Relaxed structures from a DFT study of gaseous SiMe2F; name: fluorodimethylsilicon

They can include metastable forms and fragments. An ion may have rearranged or come apart. Learned potentials proposed many of the starting structures.

The neutral form of SiMe2F (2 C, 1 F, 6 H and 1 Si atoms, doublet), relaxed in ωB97X-D3(BJ):
10
pbc="F F F"
Si -0.308 -0.552 -0.636
C -0.765 -0.699 1.173
H -1.604 -1.381 1.319
H 0.085 -1.068 1.752
H -1.048 0.286 1.56
C 1.097 0.656 -0.903
H 0.813 1.64 -0.514
H 1.338 0.76 -1.963
H 1.993 0.32 -0.376
F -1.602 0.037 -1.412

The cation of SiMe2F (2 C, 1 F, 6 H and 1 Si atoms, charge +1, singlet), relaxed in ωB97X-D3(BJ):
10
pbc="F F F"
Si -0.428 0.159 -0.279
C -0.804 -0.782 1.22
H -1.364 -1.685 0.946
H 0.104 -1.062 1.758
H -1.455 -0.185 1.87
C 1.166 0.642 -0.988
H 1.249 1.736 -0.959
H 1.204 0.344 -2.041
H 2 0.199 -0.441
F -1.672 0.634 -1.085

The anion of SiMe2F (2 C, 1 F, 6 H and 1 Si atoms, charge -1, singlet), relaxed in ωB97X-D3(BJ):
10
pbc="F F F"
Si -0.299 -0.806 -0.796
C -0.702 -0.663 1.099
H -1.555 -1.291 1.378
H 0.163 -1.003 1.685
H -0.927 0.375 1.386
C 1.028 0.613 -0.841
H 0.648 1.536 -0.38
H 1.341 0.842 -1.866
H 1.923 0.295 -0.288
F -1.621 0.104 -1.377
